Relaxed structures: R-3c Ga2O3(01-12) on P63mc GaN(11-20)

1 cell of Ga2O3(01-12) on 1 of GaN(11-20), with [2-1-10] along [0001]; the film is strained by +4.0% and +3.6% in the plane and −3.5% along its normal. The learned potential PET-MAD placed the film on the substrate, for up to three pairs of terminations. DFT then relaxed up to 6 Å on each side of the interface, with the rest of the substrate held and the rest of the film rigid, and the same atoms of each slab alone.

The interface (44 Ga, 24 N and 30 O atoms), relaxed in r2SCAN+rVV10:
98
Lattice="5.1828 0 0 0 5.512 0 0 0 50.4" pbc="T T F"
N 3.25 0.934 7.657
N 0.658 4.575 7.657
Ga 5.057 0.725 7.885
Ga 2.465 4.783 7.883
N 0.642 1.835 9.244
Ga 2.592 1.857 9.206
N 3.233 3.675 9.244
Ga 5.181 3.653 9.205
N 3.223 0.927 10.833
N 0.632 4.583 10.833
Ga 5.177 0.911 10.861
Ga 2.586 4.6 10.861
N 0.639 1.837 12.428
Ga 2.591 1.837 12.428
Ga 0 3.675 12.428
N 3.23 3.675 12.428
Ga 0 0.919 14.019
N 3.23 0.919 14.019
N 0.639 4.593 14.019
Ga 2.591 4.593 14.019
N 0.639 1.837 15.61
Ga 2.591 1.837 15.61
Ga 0 3.675 15.61
N 3.23 3.675 15.61
Ga 0 0.919 17.202
N 3.23 0.919 17.202
N 0.639 4.593 17.202
Ga 2.591 4.593 17.202
N 0.639 1.837 18.793
Ga 2.591 1.837 18.793
Ga 0 3.675 18.793
N 3.23 3.675 18.793
Ga 0 0.917 20.384
N 3.231 0.92 20.377
N 0.639 4.593 20.38
Ga 2.59 4.597 20.375
N 0.643 1.831 21.973
Ga 2.594 1.848 21.96
N 3.226 3.681 21.959
Ga 5.175 3.666 21.96
N 3.26 0.915 23.534
Ga 2.567 4.62 23.54
Ga 0.019 0.899 23.576
N 0.627 4.58 23.555
N 0.729 1.806 25.134
Ga 2.642 1.869 25.074
Ga 5.129 3.614 25.083
N 3.169 3.694 25.064
O 3.674 1.692 26.666
O 4.952 4.659 26.665
Ga 0.331 1.108 26.934
Ga 3.015 4.013 26.994
O 1.442 2.681 27.683
O 1.967 5.438 27.665
Ga 2.974 1.418 28.409
Ga 0.435 4.141 28.424
O 3.792 3.446 28.724
O 4.807 0.682 28.762
O 2.214 1.593 30.136
O 1.215 4.347 30.136
Ga 0.411 0.862 30.477
Ga 3.012 3.614 30.479
O 4.579 2.361 31.178
O 4.022 5.106 31.187
Ga 3 1.087 31.891
Ga 0.419 3.843 31.891
O 1.199 0.35 32.242
O 2.223 3.106 32.241
O 3.789 1.262 33.628
O 4.813 4.02 33.628
Ga 0.409 0.527 33.977
Ga 3.012 3.282 33.978
O 1.428 2.017 34.686
O 1.991 4.771 34.689
Ga 3.01 0.751 35.396
Ga 0.408 3.508 35.396
O 4.815 0.014 35.746
O 3.79 2.771 35.746
O 2.222 0.928 37.133
O 1.198 3.682 37.133
Ga 0.42 0.19 37.483
Ga 3 2.947 37.482
O 4.583 1.679 38.194
O 4.02 4.438 38.191
Ga 3.021 0.419 38.894
Ga 0.398 3.174 38.892
O 2.195 2.454 39.28
O 1.227 5.21 39.281
O 3.862 0.59 40.571
O 4.742 3.346 40.57
Ga 2.906 2.629 41.048
Ga 0.514 5.386 41.048
O 1.362 1.471 41.809
O 2.059 4.226 41.809
Ga 3.271 0.108 42.312
Ga 0.147 2.864 42.31
O 3.739 1.944 42.746
O 4.864 4.7 42.743

The strained slab of R-3c Ga2O3(01-12) alone (20 Ga and 30 O atoms), relaxed in r2SCAN+rVV10:
50
Lattice="5.1828 0 0 0 5.512 0 0 0 30.24" pbc="T T F"
O 3.738 2.083 7.085
O 4.862 4.84 7.084
Ga 0.141 1.159 7.512
Ga 3.277 3.915 7.511
O 1.36 2.549 8.008
O 2.06 5.305 8.008
Ga 2.898 1.387 8.766
Ga 0.521 4.144 8.765
O 4.731 0.706 9.255
O 3.87 3.463 9.255
O 2.189 1.572 10.525
O 1.228 4.327 10.525
Ga 0.392 0.872 10.927
Ga 3.026 3.629 10.926
O 4.57 2.354 11.649
O 4.031 5.11 11.648
Ga 2.998 1.086 12.315
Ga 0.417 3.842 12.315
O 1.197 0.349 12.665
O 2.221 3.105 12.664
O 3.788 1.261 14.051
O 4.811 4.019 14.051
Ga 0.407 0.525 14.4
Ga 3.01 3.281 14.401
O 1.427 2.016 15.11
O 1.99 4.77 15.112
Ga 3.009 0.75 15.819
Ga 0.407 3.507 15.82
O 4.813 0.013 16.169
O 3.789 2.77 16.169
O 2.22 0.927 17.556
O 1.196 3.681 17.556
Ga 0.419 0.189 17.906
Ga 2.998 2.946 17.905
O 4.581 1.678 18.617
O 4.018 4.437 18.614
Ga 3.019 0.418 19.317
Ga 0.396 3.173 19.315
O 2.193 2.453 19.704
O 1.225 5.209 19.705
O 3.86 0.589 20.994
O 4.74 3.345 20.993
Ga 2.904 2.628 21.471
Ga 0.512 5.385 21.472
O 1.361 1.47 22.232
O 2.058 4.224 22.232
Ga 3.269 0.107 22.735
Ga 0.146 2.862 22.733
O 3.737 1.943 23.169
O 4.862 4.699 23.167
